Relaxed crystal structures

Cs2NaScI6 (Fm-3m), relaxed in r2SCAN+rVV10:
{"group": "Fm-3m", "cell": {"a": 11.877}, "sites": [["Cs", "8c", 0.25, 0.25, 0.25], ["Na", "4a", 0, 0, 0], ["Sc", "4b", 0.5, 0.5, 0.5], ["I", "24e", 0.2584, 0, 0]]}

Cs2LiScI6 (Fm-3m), relaxed in r2SCAN+rVV10:
{"group": "Fm-3m", "cell": {"a": 11.645}, "sites": [["Cs", "8c", 0.25, 0.25, 0.25], ["Li", "4a", 0, 0, 0], ["Sc", "4b", 0.5, 0.5, 0.5], ["I", "24e", 0.2531, 0, 0]]}

Cs2CuScCl6 (Fm-3m), relaxed in r2SCAN+rVV10:
{"group": "Fm-3m", "cell": {"a": 10.09}, "sites": [["Cs", "8c", 0.25, 0.25, 0.25], ["Cu", "4a", 0, 0, 0], ["Sc", "4b", 0.5, 0.5, 0.5], ["Cl", "24e", 0.252, 0, 0]]}

Cs2CuScBr6 (Fm-3m), relaxed in r2SCAN+rVV10:
{"group": "Fm-3m", "cell": {"a": 10.643}, "sites": [["Cs", "8c", 0.25, 0.25, 0.25], ["Cu", "4a", 0, 0, 0], ["Sc", "4b", 0.5, 0.5, 0.5], ["Br", "24e", 0.2504, 0, 0]]}

LiTl2ScCl6 (Fm-3m), relaxed in r2SCAN+rVV10:
{"group": "Fm-3m", "cell": {"a": 9.924}, "sites": [["Tl", "8c", 0.25, 0.25, 0.25], ["Li", "4a", 0, 0, 0], ["Sc", "4b", 0.5, 0.5, 0.5], ["Cl", "24e", 0.2514, 0, 0]]}

Tl2CuScBr6 (Fm-3m), relaxed in r2SCAN+rVV10:
{"group": "Fm-3m", "cell": {"a": 10.449}, "sites": [["Tl", "8c", 0.25, 0.25, 0.25], ["Cu", "4a", 0, 0, 0], ["Sc", "4b", 0.5, 0.5, 0.5], ["Br", "24e", 0.2487, 0, 0]]}

Cs2LiScI6 (R-3m), relaxed in r2SCAN+rVV10:
{"group": "R-3m", "cell": {"a": 8.194, "c": 40.893}, "sites": [["Cs", "6c", 0, 0, 0.1233], ["Cs", "6c", 0, 0, 0.2924], ["Li", "3a", 0, 0, 0], ["Li", "3b", 0, 0, 0.5], ["Sc", "6c", 0, 0, 0.4159], ["I", "18h", 0.1653, 0.8347, 0.4568], ["I", "18h", 0.1652, 0.8348, 0.6248]]}
